Relaxed structures: Fm-3m CaTe(100) on Pnma Cd2GeAs4(001)

5 cells of CaTe(100) on 2 of Cd2GeAs4(001), with [031] along [110]; the film is strained by +4.3% and +1.7% in the plane and −0.9% along its normal. The learned potential PET-MAD placed the film on the substrate, for up to three pairs of terminations. DFT then relaxed up to 6 Å on each side of the interface, with the rest of the substrate held and the rest of the film rigid, and the same atoms of each slab alone.

The interface (64 As, 30 Ca, 32 Cd, 16 Ge and 30 Te atoms), relaxed in r2SCAN+rVV10:
172
Lattice="7.2303 7.4164 0 -7.2303 7.4164 0 0 0 56" pbc="T T F"
As 0.278 3.782 6.857
As -6.958 7.347 6.854
As 0.272 7.347 6.854
As 0.278 11.199 6.857
Cd 2.626 3.703 8
Cd -4.605 7.417 7.99
Cd 2.626 7.417 7.99
Cd 2.626 11.12 8
Ge -0.465 1.857 8.162
As -0.747 5.564 8.201
Ge -0.465 9.273 8.162
As -0.747 12.981 8.201
As -2.85 9.269 8.735
As 4.38 9.269 8.735
As -4.309 5.564 9.906
As 2.921 5.564 9.906
As 0.808 1.851 10.281
Ge 0.538 5.564 10.313
As 0.808 9.267 10.281
Ge 0.538 12.98 10.313
Cd -2.917 3.505 10.933
Cd -2.922 7.627 10.935
Cd 4.308 7.627 10.935
Cd -2.917 10.922 10.933
As -0.329 3.625 11.507
As -0.333 7.5 11.51
As 6.898 7.5 11.51
As -0.329 11.041 11.507
As 3.29 3.61 13.388
As -3.94 7.514 13.388
As 3.29 7.514 13.388
As 3.29 11.027 13.388
Cd 0.666 3.518 13.961
Cd -6.564 7.607 13.961
Cd 0.666 7.607 13.961
Cd 0.666 10.934 13.961
Ge -3.039 5.562 14.564
Ge 4.191 5.562 14.564
As -2.787 9.271 14.635
As 4.443 9.271 14.635
As -0.675 5.562 15.103
As -0.675 12.979 15.103
As 0.675 1.854 16.129
As 0.675 9.271 16.129
As -4.444 5.562 16.597
As 2.787 5.562 16.597
Ge -4.191 9.271 16.668
Ge 3.039 9.271 16.668
Cd -0.666 3.898 17.272
Cd -0.666 7.226 17.272
Cd 6.564 7.226 17.272
Cd -0.666 11.315 17.272
As -3.29 3.806 17.844
As -3.29 7.318 17.844
As 3.94 7.318 17.844
As -3.29 11.223 17.844
As 0.325 3.806 19.753
As -6.905 7.318 19.753
As 0.325 7.318 19.753
As 0.325 11.223 19.753
Cd 2.949 3.898 20.326
Cd -4.281 7.226 20.326
Cd 2.949 7.226 20.326
Cd 2.949 11.315 20.326
Ge -0.576 1.854 20.929
Ge -0.576 9.271 20.929
As -0.828 5.562 21
As -0.828 12.979 21
As -2.94 9.271 21.468
As 4.29 9.271 21.468
As -4.29 5.562 22.494
As 2.94 5.562 22.494
As 0.828 1.854 22.962
Ge 0.576 5.562 23.033
As 0.828 9.271 22.962
Ge 0.576 12.979 23.033
Cd -2.949 3.518 23.637
Cd -2.949 7.607 23.637
Cd 4.281 7.607 23.637
Cd -2.949 10.934 23.637
As -0.325 3.61 24.209
As -0.325 7.514 24.209
As 6.905 7.515 24.209
As -0.325 11.027 24.209
As -4.019 7.521 26.019
As 3.242 10.988 26.048
As 3.291 3.638 26.135
As 3.31 7.455 26.156
Cd 0.683 3.558 26.665
Cd -6.612 7.568 26.717
Cd 0.696 7.676 26.683
Cd 0.628 10.875 26.73
Ge -3.039 5.569 27.109
As -2.808 9.22 27.27
As 4.396 9.28 27.342
Ge 4.178 5.527 27.417
As -0.692 5.632 27.699
As -0.676 12.918 27.906
As 0.735 1.919 28.865
As 0.665 9.22 28.963
As -4.497 5.555 29.052
Ge -4.106 9.224 29.343
Ge 3.057 9.273 29.402
As 2.863 5.515 29.537
Cd -1.041 3.765 29.583
Cd 6.276 7.486 29.677
Cd -0.869 7.222 30
Cd -0.628 11.279 30.17
As -3.461 3.907 30.548
As -3.47 7.2 30.504
As -3.264 11.052 30.667
As 3.879 7.413 30.792
Te 0.431 11.483 32.977
Te -0.738 6.973 33.096
Ca -3.84 5.572 33.177
Ca 2.158 8.398 33.334
Te -2.262 2.52 33.44
Te -5.391 8.492 33.409
Ca -2.546 10.017 33.4
Ca 0.587 3.977 33.528
Ca 6.215 7.019 33.498
Te 3.388 5.483 33.638
Te -3.826 5.512 36.413
Ca -2.388 2.557 36.53
Ca -0.917 6.993 36.456
Ca -5.275 8.457 36.514
Te 1.933 8.528 36.484
Te -2.344 9.919 36.51
Ca 0.511 11.446 36.458
Te 0.492 4.051 36.583
Ca 3.402 5.513 36.624
Te 6.31 6.954 36.569
Te -2.379 2.544 39.666
Ca 0.513 4.027 39.666
Ca -3.825 5.51 39.666
Te 3.405 5.51 39.666
Te -0.933 6.994 39.666
Ca 6.297 6.994 39.666
Te -5.271 8.477 39.666
Ca 1.959 8.477 39.666
Ca -2.379 9.96 39.666
Te 0.513 11.443 39.666
Ca -2.379 2.544 42.817
Te 0.513 4.027 42.817
Te -3.825 5.51 42.817
Ca 3.405 5.51 42.817
Ca -0.933 6.994 42.817
Te 6.297 6.994 42.817
Ca -5.271 8.477 42.817
Te 1.959 8.477 42.817
Te -2.379 9.96 42.817
Ca 0.513 11.443 42.817
Te -2.377 2.546 45.946
Te 3.408 5.513 45.946
Te -0.931 6.996 45.946
Te -5.269 8.479 45.946
Te 0.515 11.446 45.946
Ca 0.521 4.032 45.993
Ca -3.817 5.515 45.993
Ca 6.305 6.998 45.993
Ca 1.967 8.482 45.993
Ca -2.371 9.965 45.993
Ca -2.383 2.542 49.01
Ca 3.401 5.509 49.01
Ca -0.937 6.992 49.01
Ca -5.275 8.476 49.01
Ca 0.509 11.442 49.01
Te 0.505 4.025 49.163
Te -3.833 5.508 49.163
Te 6.29 6.991 49.163
Te 1.951 8.475 49.163
Te -2.387 9.958 49.163

The strained slab of Fm-3m CaTe(100) alone (30 Ca and 30 Te atoms), relaxed in r2SCAN+rVV10:
60
Lattice="7.2303 7.4164 0 -7.2303 7.4164 0 0 0 30.24" pbc="T T F"
Te -2.381 2.546 7.202
Te 3.402 5.51 7.203
Te -0.935 6.994 7.2
Te -5.274 8.479 7.201
Te 0.51 11.444 7.202
Ca 0.513 4.031 7.358
Ca -3.826 5.511 7.358
Ca 6.296 6.997 7.357
Ca 1.958 8.48 7.358
Ca -2.381 9.962 7.358
Ca -2.381 2.546 10.367
Te 0.509 4.031 10.419
Te -3.829 5.513 10.419
Ca 3.404 5.513 10.367
Ca -0.935 6.996 10.366
Te 6.294 6.997 10.418
Ca -5.273 8.479 10.366
Te 1.954 8.48 10.418
Te -2.382 9.964 10.419
Ca 0.512 11.446 10.367
Te -2.382 2.545 13.544
Ca 0.51 4.029 13.544
Ca -3.828 5.512 13.544
Te 3.402 5.512 13.544
Te -0.936 6.995 13.544
Ca 6.294 6.995 13.544
Te -5.274 8.478 13.544
Ca 1.956 8.478 13.544
Ca -2.382 9.962 13.544
Te 0.51 11.445 13.544
Ca -2.382 2.545 16.695
Te 0.51 4.029 16.695
Te -3.828 5.512 16.695
Ca 3.402 5.512 16.695
Ca -0.936 6.995 16.695
Te 6.294 6.995 16.695
Ca -5.274 8.478 16.695
Te 1.956 8.478 16.695
Te -2.382 9.962 16.695
Ca 0.51 11.445 16.695
Te -2.38 2.548 19.823
Te 3.405 5.514 19.823
Te -0.934 6.998 19.823
Te -5.272 8.481 19.823
Te 0.513 11.447 19.823
Ca 0.518 4.033 19.87
Ca -3.82 5.516 19.87
Ca 6.302 7 19.87
Ca 1.964 8.483 19.87
Ca -2.374 9.966 19.87
Ca -2.386 2.544 22.887
Ca 3.398 5.511 22.887
Ca -0.94 6.994 22.887
Ca -5.278 8.477 22.887
Ca 0.506 11.444 22.887
Te 0.503 4.026 23.041
Te -3.836 5.509 23.041
Te 6.287 6.993 23.041
Te 1.949 8.476 23.041
Te -2.39 9.959 23.041
